Relaxed structures from a DFT study of Ag on Ru's site at the basal ⟨a⟩ edge dislocation in Ru (P63/mmc)

They can include metastable forms and reference structures, such as a clean host or a free molecule. Learned potentials proposed many of the starting structures, and made any amorphous part.

The defect in the dipole's cell (AgRu743), relaxed in PBEsol with the first 500 atoms held:
744
Lattice="41.8698 0 0 0.0729 25.5336 2.3305 0 0 9.3219" pbc="T T T"
Ru 9.901 5.577 0.554
Ru 4.471 1.298 0.74
Ru 15.733 1.311 0.733
Ru 7.262 1.406 0.698
Ru 10.095 1.443 0.69
Ru 12.938 1.419 0.696
Ru 4.173 5.471 0.749
Ru 16.022 5.474 0.738
Ru 7.103 5.578 0.681
Ru 13.245 5.621 0.669
Ru 26.88 0.746 0.822
Ru 29.653 0.678 0.839
Ru 32.44 0.684 0.839
Ru 35.215 0.752 0.82
Ru 24.102 0.865 0.804
Ru 37.989 0.869 0.803
Ru 21.319 1.009 0.784
Ru 40.768 1.008 0.784
Ru 1.676 1.15 0.764
Ru 18.534 1.159 0.763
Ru 29.698 4.915 0.788
Ru 32.416 4.92 0.789
Ru 26.981 4.971 0.786
Ru 35.134 4.976 0.785
Ru 24.264 5.072 0.781
Ru 37.849 5.077 0.781
Ru 21.541 5.201 0.775
Ru 40.57 5.202 0.775
Ru 1.43 5.335 0.768
Ru 18.815 5.339 0.767
Ru 8.628 3.496 1.405
Ru 11.547 3.532 1.365
Ru 0.19 3.17 1.537
Ru 20.036 3.173 1.536
Ru 2.963 3.311 1.514
Ru 17.249 3.324 1.504
Ru 5.788 3.47 1.456
Ru 14.428 3.473 1.461
Ru 36.436 7.144 1.549
Ru 38.963 11.541 1.546
Ru 28.304 2.821 1.577
Ru 31.051 2.791 1.58
Ru 33.801 2.825 1.576
Ru 25.554 2.906 1.566
Ru 36.548 2.911 1.566
Ru 22.799 3.031 1.552
Ru 39.3 3.033 1.553
Ru 39.115 7.257 1.551
Ru 20.35 7.39 1.56
Ru 41.782 7.389 1.557
Ru 2.553 7.53 1.575
Ru 17.712 7.539 1.58
Ru 5.15 7.698 1.622
Ru 15.136 7.723 1.636
Ru 41.578 11.687 1.561
Ru 2.316 11.837 1.58
Ru 17.971 11.848 1.583
Ru 4.92 11.984 1.602
Ru 15.368 11.998 1.605
Ru 7.533 12.089 1.621
Ru 10.146 12.115 1.636
Ru 12.755 12.094 1.623
Ru 41.43 16 1.55
Ru 2.19 16.139 1.56
Ru 4.835 16.262 1.568
Ru 7.493 16.35 1.574
Ru 15.468 16.273 1.569
Ru 10.153 16.38 1.577
Ru 12.812 16.356 1.575
Ru 7.663 7.888 1.708
Ru 12.62 7.874 1.74
Ru 10.159 7.818 1.769
Ru 11.422 5.6 2.842
Ru 8.68 5.588 2.918
Ru 8.665 1.425 3.028
Ru 11.523 1.447 3.008
Ru 14.332 1.374 3.049
Ru 5.598 5.536 3.048
Ru 25.491 0.802 3.143
Ru 36.601 0.806 3.144
Ru 22.711 0.936 3.125
Ru 39.378 0.937 3.123
Ru 0.287 1.079 3.105
Ru 19.927 1.083 3.104
Ru 3.072 1.224 3.084
Ru 17.135 1.235 3.081
Ru 5.876 1.366 3.051
Ru 31.057 4.91 3.119
Ru 33.775 4.941 3.117
Ru 25.622 5.018 3.114
Ru 36.492 5.023 3.114
Ru 22.904 5.135 3.109
Ru 39.209 5.138 3.109
Ru 0.062 5.268 3.103
Ru 20.179 5.269 3.102
Ru 2.804 5.402 3.094
Ru 17.424 5.408 3.087
Ru 14.637 5.551 3.055
Ru 39.031 9.393 3.096
Ru 41.662 9.532 3.106
Ru 2.405 9.682 3.123
Ru 17.877 9.694 3.126
Ru 41.514 13.845 3.095
Ru 2.259 13.991 3.11
Ru 4.883 14.128 3.126
Ru 15.413 14.139 3.127
Ru 7.516 14.218 3.138
Ru 12.781 14.225 3.141
Ru 10.149 14.255 3.145
Ru 41.309 18.143 3.099
Ru 2.106 18.274 3.105
Ru 18.208 18.285 3.106
Ru 4.784 18.389 3.108
Ru 15.529 18.399 3.109
Ru 7.47 18.469 3.11
Ru 10.157 18.503 3.111
Ru 12.845 18.476 3.11
Ru 38.25 22.219 3.148
Ru 41.029 22.362 3.119
Ru 1.918 22.499 3.104
Ru 18.419 22.509 3.104
Ru 4.67 22.621 3.091
Ru 15.664 22.633 3.09
Ru 7.418 22.709 3.08
Ru 10.166 22.745 3.076
Ru 12.916 22.717 3.08
Ru 28.269 0.706 3.165
Ru 31.045 0.668 3.172
Ru 33.83 0.711 3.159
Ru 4.992 9.849 3.151
Ru 15.295 9.866 3.158
Ru 7.577 9.971 3.202
Ru 10.145 9.992 3.228
Ru 12.716 9.982 3.209
Ru 10.095 3.496 3.707
Ru 12.965 3.523 3.729
Ru 4.374 3.387 3.818
Ru 15.847 3.402 3.819
Ru 7.219 3.535 3.766
Ru 6.004 24.78 3.836
Ru 14.339 24.794 3.835
Ru 8.776 24.852 3.818
Ru 11.563 24.857 3.816
Ru 29.679 2.797 3.911
Ru 32.426 2.8 3.909
Ru 26.929 2.857 3.902
Ru 35.174 2.863 3.902
Ru 24.178 2.965 3.89
Ru 37.924 2.969 3.89
Ru 21.42 3.101 3.875
Ru 40.679 3.101 3.876
Ru 1.574 3.241 3.858
Ru 18.645 3.248 3.851
Ru 35.094 7.098 3.878
Ru 37.776 7.198 3.88
Ru 21.679 7.32 3.885
Ru 40.451 7.322 3.884
Ru 1.236 7.458 3.894
Ru 19.028 7.463 3.896
Ru 3.858 7.61 3.922
Ru 16.419 7.627 3.931
Ru 40.271 11.614 3.884
Ru 1.012 11.762 3.901
Ru 3.618 11.914 3.922
Ru 16.671 11.926 3.925
Ru 6.225 12.043 3.942
Ru 14.065 12.057 3.946
Ru 40.121 15.926 3.873
Ru 0.873 16.07 3.886
Ru 3.511 16.205 3.895
Ru 16.792 16.215 3.895
Ru 6.163 16.311 3.901
Ru 14.141 16.321 3.902
Ru 8.823 16.374 3.906
Ru 11.482 16.376 3.906
Ru 39.795 20.197 3.889
Ru 0.649 20.329 3.881
Ru 3.369 20.455 3.876
Ru 16.955 20.466 3.876
Ru 6.086 20.557 3.871
Ru 8.803 20.618 3.868
Ru 11.521 20.618 3.868
Ru 14.239 20.567 3.871
Ru 36.747 24.236 3.919
Ru 39.541 24.381 3.892
Ru 0.451 24.524 3.873
Ru 19.899 24.53 3.872
Ru 3.228 24.663 3.855
Ru 17.116 24.674 3.852
Ru 6.408 7.809 3.983
Ru 13.884 7.835 4.021
Ru 8.841 12.116 3.961
Ru 11.449 12.112 3.962
Ru 8.9 7.882 4.086
Ru 11.399 7.853 4.086
Ru 10.269 5.571 5.209
Ru 13.051 5.58 5.301
Ru 21.319 1.009 5.445
Ru 40.768 1.008 5.445
Ru 1.677 1.151 5.426
Ru 18.533 1.158 5.423
Ru 4.471 1.296 5.399
Ru 15.732 1.314 5.398
Ru 7.263 1.408 5.362
Ru 10.099 1.441 5.35
Ru 12.938 1.415 5.354
Ru 29.699 4.918 5.45
Ru 32.417 4.917 5.449
Ru 26.981 4.971 5.446
Ru 35.133 4.976 5.447
Ru 24.264 5.072 5.442
Ru 37.85 5.078 5.442
Ru 21.542 5.2 5.436
Ru 40.57 5.203 5.437
Ru 1.424 5.335 5.429
Ru 18.805 5.34 5.428
Ru 4.2 5.466 5.408
Ru 16.055 5.485 5.403
Ru 6.974 5.611 5.356
Ru 37.711 9.328 5.423
Ru 40.349 9.462 5.431
Ru 1.101 9.605 5.444
Ru 19.177 9.613 5.447
Ru 40.21 13.77 5.416
Ru 0.951 13.918 5.433
Ru 3.57 14.062 5.449
Ru 39.986 18.074 5.423
Ru 0.77 18.21 5.434
Ru 3.444 18.335 5.437
Ru 16.87 18.346 5.438
Ru 6.126 18.435 5.439
Ru 14.188 18.442 5.44
Ru 8.813 18.493 5.441
Ru 11.502 18.498 5.441
Ru 0.54 22.431 5.442
Ru 19.799 22.439 5.442
Ru 3.295 22.563 5.428
Ru 17.041 22.574 5.428
Ru 6.044 22.671 5.416
Ru 8.793 22.734 5.408
Ru 11.54 22.739 5.406
Ru 14.29 22.681 5.415
Ru 26.879 0.745 5.482
Ru 29.655 0.68 5.501
Ru 32.442 0.682 5.499
Ru 35.215 0.753 5.481
Ru 24.102 0.865 5.465
Ru 37.99 0.869 5.463
Ru 3.703 9.761 5.466
Ru 16.585 9.782 5.469
Ru 6.28 9.925 5.505
Ru 14.003 9.938 5.516
Ru 16.725 14.076 5.45
Ru 6.198 14.183 5.463
Ru 8.833 14.246 5.474
Ru 14.098 14.19 5.466
Ru 11.465 14.251 5.474
Ru 39.644 22.291 5.46
Ru 8.864 9.995 5.552
Ru 11.425 9.997 5.553
Ru 8.654 3.524 6.037
Ru 5.778 3.46 6.131
Ru 11.563 3.492 6.06
Ru 14.411 3.491 6.104
Ru 10.173 24.868 6.145
Ru 28.303 2.821 6.237
Ru 31.052 2.791 6.241
Ru 33.8 2.825 6.238
Ru 25.555 2.905 6.227
Ru 36.549 2.911 6.227
Ru 22.8 3.03 6.213
Ru 39.301 3.033 6.214
Ru 0.189 3.17 6.199
Ru 20.034 3.174 6.195
Ru 2.968 3.313 6.171
Ru 17.253 3.323 6.17
Ru 36.436 7.144 6.209
Ru 39.115 7.258 6.212
Ru 20.35 7.39 6.219
Ru 41.782 7.389 6.219
Ru 2.556 7.528 6.234
Ru 17.717 7.541 6.242
Ru 38.963 11.541 6.207
Ru 41.578 11.687 6.222
Ru 2.316 11.837 6.241
Ru 17.971 11.849 6.244
Ru 41.43 15.999 6.211
Ru 2.19 16.139 6.221
Ru 4.835 16.262 6.229
Ru 7.493 16.349 6.235
Ru 15.468 16.273 6.23
Ru 10.152 16.38 6.238
Ru 12.812 16.356 6.235
Ru 38.414 20.13 6.224
Ru 41.158 20.264 6.215
Ru 2.01 20.394 6.209
Ru 18.316 20.404 6.209
Ru 4.727 20.509 6.204
Ru 15.597 20.52 6.204
Ru 7.445 20.594 6.2
Ru 10.162 20.626 6.198
Ru 12.879 20.6 6.2
Ru 38.146 24.308 6.234
Ru 21.291 24.456 6.213
Ru 40.931 24.453 6.213
Ru 1.84 24.595 6.194
Ru 18.507 24.604 6.193
Ru 4.617 24.726 6.174
Ru 15.727 24.736 6.174
Ru 7.388 24.823 6.159
Ru 12.949 24.831 6.153
Ru 5.148 7.696 6.282
Ru 15.139 7.734 6.302
Ru 4.92 11.984 6.263
Ru 15.369 11.998 6.266
Ru 7.533 12.088 6.28
Ru 10.145 12.115 6.297
Ru 12.755 12.094 6.286
Ru 35.341 24.166 6.268
Ru 10.139 7.82 6.431
Ru 7.669 7.877 6.381
Ru 12.633 7.89 6.387
Ru 8.727 5.606 7.514
Ru 11.46 5.591 7.553
Ru 3.073 1.223 7.745
Ru 17.135 1.237 7.741
Ru 5.872 1.363 7.715
Ru 8.673 1.441 7.674
Ru 11.529 1.432 7.689
Ru 14.325 1.382 7.705
Ru 5.578 5.539 7.727
Ru 14.614 5.551 7.693
Ru 7.418 22.709 7.742
Ru 10.167 22.744 7.737
Ru 12.915 22.716 7.74
Ru 28.265 0.705 7.822
Ru 31.051 0.667 7.833
Ru 33.826 0.711 7.824
Ru 25.493 0.8 7.807
Ru 36.601 0.808 7.803
Ru 22.712 0.935 7.785
Ru 39.378 0.937 7.785
Ru 0.286 1.079 7.766
Ru 19.926 1.083 7.765
Ru 31.057 4.91 7.78
Ru 33.775 4.941 7.779
Ru 25.622 5.018 7.775
Ru 36.492 5.023 7.775
Ru 22.904 5.135 7.77
Ru 39.209 5.138 7.77
Ru 0.06 5.268 7.764
Ru 20.178 5.269 7.763
Ru 2.807 5.401 7.752
Ru 17.427 5.41 7.752
Ru 39.031 9.393 7.757
Ru 41.662 9.532 7.768
Ru 2.405 9.682 7.783
Ru 17.878 9.694 7.788
Ru 4.992 9.846 7.812
Ru 15.296 9.871 7.82
Ru 41.515 13.844 7.756
Ru 2.259 13.991 7.771
Ru 4.883 14.127 7.786
Ru 15.413 14.14 7.789
Ru 7.516 14.219 7.8
Ru 12.781 14.225 7.801
Ru 10.149 14.255 7.806
Ru 41.309 18.143 7.761
Ru 2.105 18.275 7.767
Ru 18.207 18.285 7.767
Ru 4.785 18.389 7.769
Ru 15.53 18.399 7.77
Ru 7.469 18.47 7.771
Ru 10.158 18.503 7.772
Ru 12.845 18.476 7.771
Ru 38.255 22.221 7.804
Ru 41.028 22.362 7.781
Ru 1.919 22.499 7.765
Ru 18.419 22.508 7.765
Ru 4.671 22.622 7.751
Ru 15.664 22.633 7.752
Ru 7.572 9.978 7.861
Ru 10.147 9.992 7.889
Ru 12.711 9.979 7.872
Ru 7.233 3.523 8.403
Ru 10.09 3.501 8.373
Ru 12.978 3.547 8.415
Ru 21.419 3.101 8.536
Ru 40.678 3.101 8.538
Ru 1.576 3.241 8.517
Ru 18.647 3.249 8.515
Ru 4.365 3.387 8.488
Ru 15.836 3.402 8.469
Ru 35.094 7.1 8.539
Ru 37.776 7.197 8.541
Ru 21.679 7.32 8.545
Ru 40.451 7.322 8.545
Ru 40.271 11.614 8.545
Ru 40.12 15.926 8.534
Ru 0.873 16.071 8.547
Ru 39.789 20.197 8.549
Ru 0.649 20.33 8.542
Ru 3.37 20.455 8.537
Ru 16.956 20.466 8.537
Ru 6.086 20.557 8.532
Ru 8.803 20.615 8.529
Ru 11.521 20.622 8.529
Ru 14.238 20.566 8.532
Ru 0.45 24.524 8.534
Ru 19.899 24.531 8.533
Ru 3.229 24.663 8.515
Ru 17.116 24.675 8.513
Ru 6.003 24.781 8.498
Ru 8.778 24.85 8.479
Ru 14.338 24.793 8.495
Ru 11.565 24.858 8.479
Ru 29.678 2.797 8.571
Ru 32.425 2.8 8.572
Ru 26.929 2.857 8.563
Ru 35.175 2.863 8.563
Ru 24.178 2.964 8.551
Ru 37.923 2.969 8.551
Ru 1.237 7.458 8.554
Ru 19.03 7.463 8.559
Ru 3.858 7.607 8.583
Ru 16.42 7.631 8.595
Ru 1.012 11.762 8.562
Ru 3.618 11.912 8.583
Ru 16.671 11.928 8.587
Ru 6.224 12.047 8.604
Ru 8.841 12.112 8.62
Ru 11.449 12.118 8.625
Ru 14.064 12.053 8.607
Ru 3.511 16.204 8.556
Ru 16.792 16.216 8.557
Ru 6.163 16.312 8.562
Ru 14.141 16.32 8.564
Ru 8.823 16.373 8.567
Ru 11.483 16.377 8.567
Ru 36.747 24.234 8.578
Ru 39.541 24.382 8.554
Ru 6.411 7.811 8.66
Ru 13.888 7.837 8.66
Ru 8.905 7.877 8.739
Ru 11.405 7.865 8.753
Ru 37.71 9.328 10.084
Ru 40.349 9.461 10.092
Ru 1.102 9.605 10.105
Ru 19.177 9.613 10.107
Ru 3.701 9.763 10.126
Ru 16.581 9.779 10.133
Ru 40.21 13.77 10.077
Ru 0.951 13.918 10.094
Ru 3.57 14.063 10.11
Ru 16.725 14.075 10.112
Ru 6.198 14.181 10.124
Ru 8.833 14.248 10.134
Ru 11.465 14.249 10.136
Ru 14.098 14.192 10.126
Ru 39.985 18.074 10.086
Ru 0.77 18.21 10.094
Ru 3.444 18.335 10.098
Ru 16.87 18.346 10.099
Ru 6.126 18.434 10.101
Ru 14.188 18.444 10.101
Ru 8.813 18.495 10.102
Ru 11.502 18.497 10.102
Ru 39.642 22.291 10.123
Ru 0.54 22.431 10.102
Ru 19.8 22.439 10.104
Ru 3.295 22.563 10.089
Ru 17.041 22.575 10.089
Ru 6.044 22.671 10.077
Ru 8.793 22.735 10.068
Ru 11.541 22.739 10.069
Ru 14.289 22.68 10.076
Ru 6.283 9.923 10.167
Ru 14.004 9.938 10.177
Ru 8.863 10.001 10.21
Ru 11.424 9.991 10.218
Ru 4.617 24.724 10.837
Ru 15.725 24.739 10.833
Ru 7.392 24.823 10.816
Ru 12.953 24.833 10.817
Ru 10.167 24.869 10.807
Ru 38.411 20.131 10.888
Ru 41.159 20.264 10.876
Ru 2.01 20.394 10.87
Ru 18.316 20.404 10.87
Ru 4.728 20.509 10.865
Ru 15.597 20.52 10.865
Ru 7.445 20.593 10.861
Ru 10.162 20.626 10.859
Ru 12.88 20.6 10.861
Ru 35.346 24.169 10.926
Ru 38.145 24.309 10.896
Ru 21.292 24.456 10.874
Ru 40.932 24.453 10.874
Ru 1.84 24.595 10.855
Ru 18.506 24.604 10.854
Ag 28.514 15.56 1.448
Ru 31.063 7.028 1.546
Ru 25.69 7.133 1.548
Ru 28.376 7.063 1.547
Ru 33.751 7.064 1.547
Ru 28.439 11.307 1.516
Ru 31.077 11.273 1.51
Ru 33.706 11.314 1.516
Ru 25.801 11.388 1.529
Ru 36.339 11.406 1.53
Ru 23.184 11.533 1.545
Ru 33.639 15.556 1.45
Ru 25.909 15.663 1.488
Ru 36.23 15.688 1.503
Ru 23.355 15.841 1.526
Ru 38.816 15.85 1.534
Ru 20.735 16.004 1.548
Ru 23.013 7.253 1.551
Ru 20.574 11.69 1.562
Ru 18.112 16.149 1.561
Ru 28.573 17.737 2.94
Ru 31.072 17.679 2.89
Ru 33.55 17.663 2.93
Ru 31.068 13.423 3.018
Ru 33.687 13.446 3.035
Ru 25.855 13.537 3.047
Ru 26.058 17.77 3.005
Ru 36.072 17.835 3.033
Ru 28.34 4.934 3.118
Ru 28.409 9.176 3.084
Ru 31.068 9.158 3.079
Ru 33.728 9.185 3.082
Ru 25.752 9.265 3.088
Ru 36.386 9.271 3.088
Ru 23.108 9.387 3.095
Ru 20.482 9.534 3.107
Ru 28.463 13.385 3.051
Ru 36.3 13.549 3.052
Ru 23.249 13.685 3.072
Ru 38.905 13.695 3.076
Ru 20.645 13.848 3.093
Ru 18.034 14.001 3.112
Ru 23.5 17.998 3.078
Ru 38.665 18.003 3.083
Ru 20.869 18.148 3.097
Ru 23.969 22.214 3.149
Ru 21.185 22.364 3.123
Ru 26.818 22.04 3.22
Ru 35.44 22.073 3.19
Ru 32.567 22.012 3.282
Ru 29.679 22.064 3.27
Ru 29.759 11.277 3.847
Ru 32.388 11.291 3.84
Ru 29.797 15.55 3.785
Ru 32.358 15.542 3.756
Ru 27.204 15.599 3.825
Ru 34.939 15.609 3.808
Ru 24.628 15.752 3.843
Ru 29.718 7.034 3.877
Ru 32.406 7.042 3.876
Ru 27.032 7.089 3.877
Ru 24.351 7.192 3.88
Ru 27.118 11.336 3.858
Ru 35.023 11.351 3.853
Ru 24.494 11.462 3.866
Ru 37.651 11.471 3.868
Ru 21.879 11.612 3.883
Ru 19.272 11.769 3.903
Ru 37.518 15.771 3.85
Ru 22.043 15.924 3.87
Ru 19.427 16.078 3.886
Ru 25.168 20.047 3.914
Ru 37.018 20.066 3.91
Ru 22.417 20.2 3.889
Ru 19.678 20.338 3.882
Ru 25.488 24.222 3.92
Ru 22.686 24.38 3.895
Ru 34.234 19.925 3.968
Ru 28.227 19.972 4.03
Ru 28.28 24.125 3.966
Ru 31.128 24.101 3.971
Ru 33.955 24.126 3.957
Ru 30.994 19.964 4.109
Ru 29.824 17.685 5.234
Ru 32.322 17.664 5.209
Ru 27.34 17.721 5.271
Ru 34.813 17.721 5.331
Ru 27.079 9.212 5.417
Ru 29.739 9.157 5.412
Ru 32.399 9.161 5.41
Ru 35.058 9.223 5.415
Ru 24.427 9.321 5.422
Ru 21.794 9.459 5.431
Ru 29.773 13.421 5.356
Ru 32.378 13.421 5.352
Ru 27.153 13.474 5.372
Ru 34.995 13.491 5.374
Ru 24.551 13.61 5.391
Ru 37.603 13.618 5.395
Ru 21.948 13.768 5.413
Ru 19.341 13.926 5.434
Ru 24.802 17.91 5.386
Ru 37.362 17.922 5.394
Ru 22.193 18.075 5.419
Ru 19.541 18.218 5.433
Ru 25.372 22.135 5.499
Ru 36.844 22.144 5.501
Ru 22.574 22.291 5.467
Ru 28.254 22.03 5.598
Ru 31.128 22.041 5.611
Ru 34 22.001 5.556
Ru 31.068 15.547 6.083
Ru 28.501 15.555 6.097
Ru 33.642 15.563 6.112
Ru 31.063 7.032 6.207
Ru 25.691 7.138 6.209
Ru 28.375 7.058 6.209
Ru 33.751 7.065 6.208
Ru 23.012 7.252 6.212
Ru 28.439 11.313 6.177
Ru 31.072 11.279 6.171
Ru 33.706 11.317 6.177
Ru 25.806 11.395 6.189
Ru 36.338 11.405 6.191
Ru 23.185 11.536 6.205
Ru 20.575 11.69 6.223
Ru 25.936 15.673 6.161
Ru 36.229 15.683 6.164
Ru 23.344 15.842 6.19
Ru 38.817 15.85 6.194
Ru 20.738 16.004 6.209
Ru 18.111 16.149 6.222
Ru 23.795 20.13 6.231
Ru 21.04 20.269 6.215
Ru 24.084 24.304 6.237
Ru 26.579 19.99 6.267
Ru 35.619 19.996 6.272
Ru 29.7 24.094 6.312
Ru 32.553 24.113 6.291
Ru 26.883 24.165 6.27
Ru 32.539 19.951 6.41
Ru 29.783 19.951 6.457
Ru 31.067 17.716 7.53
Ru 33.564 17.648 7.606
Ru 28.592 17.66 7.562
Ru 28.408 9.184 7.743
Ru 31.069 9.152 7.74
Ru 33.728 9.185 7.743
Ru 25.751 9.26 7.748
Ru 36.386 9.271 7.749
Ru 28.463 13.447 7.698
Ru 31.073 13.421 7.678
Ru 33.688 13.447 7.693
Ru 25.851 13.535 7.709
Ru 36.301 13.549 7.714
Ru 23.249 13.69 7.732
Ru 38.906 13.695 7.737
Ru 26.078 17.817 7.687
Ru 36.074 17.831 7.693
Ru 23.504 17.997 7.733
Ru 38.668 18.001 7.742
Ru 28.34 4.937 7.778
Ru 23.108 9.387 7.756
Ru 20.483 9.534 7.768
Ru 20.645 13.847 7.755
Ru 18.034 14.002 7.773
Ru 20.87 18.148 7.759
Ru 23.97 22.216 7.814
Ru 21.183 22.366 7.782
Ru 32.589 22.047 7.915
Ru 26.789 22.07 7.858
Ru 35.43 22.062 7.863
Ru 29.682 22.006 7.957
Ru 32.356 15.536 8.428
Ru 27.206 15.61 8.434
Ru 29.805 15.56 8.396
Ru 29.719 7.033 8.538
Ru 32.407 7.039 8.537
Ru 27.032 7.088 8.539
Ru 24.35 7.19 8.541
Ru 27.12 11.338 8.506
Ru 29.759 11.278 8.495
Ru 32.389 11.293 8.504
Ru 35.023 11.353 8.514
Ru 24.493 11.463 8.528
Ru 37.652 11.47 8.529
Ru 21.879 11.612 8.544
Ru 34.938 15.61 8.469
Ru 24.64 15.758 8.508
Ru 37.52 15.768 8.512
Ru 22.044 15.925 8.531
Ru 19.428 16.078 8.547
Ru 19.679 20.338 8.543
Ru 19.272 11.769 8.563
Ru 27.98 19.926 8.628
Ru 34.108 19.961 8.641
Ru 25.198 20.068 8.578
Ru 37.045 20.061 8.57
Ru 22.405 20.199 8.551
Ru 28.284 24.118 8.624
Ru 31.125 24.096 8.628
Ru 33.958 24.131 8.621
Ru 25.484 24.232 8.586
Ru 22.684 24.379 8.555
Ru 31.314 19.941 8.775
Ru 29.837 17.833 9.807
Ru 32.311 17.657 9.901
Ru 27.152 13.42 10.024
Ru 29.777 13.364 10.005
Ru 32.378 13.422 10.02
Ru 34.996 13.488 10.035
Ru 34.809 17.724 9.974
Ru 27.359 17.76 9.979
Ru 24.807 17.908 10.034
Ru 27.079 9.212 10.075
Ru 29.738 9.158 10.071
Ru 32.399 9.16 10.072
Ru 35.058 9.222 10.076
Ru 24.427 9.319 10.083
Ru 21.792 9.459 10.092
Ru 24.548 13.602 10.051
Ru 37.603 13.62 10.056
Ru 21.948 13.77 10.076
Ru 19.341 13.925 10.094
Ru 37.363 17.924 10.056
Ru 22.193 18.074 10.082
Ru 19.542 18.218 10.094
Ru 22.572 22.29 10.125
Ru 28.241 21.988 10.23
Ru 33.987 22.015 10.236
Ru 25.382 22.14 10.172
Ru 36.853 22.144 10.154
Ru 31.142 22.043 10.264
Ru 31.087 15.548 10.737
Ru 35.632 19.996 10.914
Ru 23.794 20.126 10.887
Ru 21.04 20.269 10.876
Ru 26.895 24.154 10.937
Ru 24.082 24.301 10.9
Ru 26.579 19.985 10.952
Ru 29.691 24.105 10.951
Ru 32.549 24.099 10.967
Ru 32.543 19.938 11.108
Ru 29.795 19.969 11.116
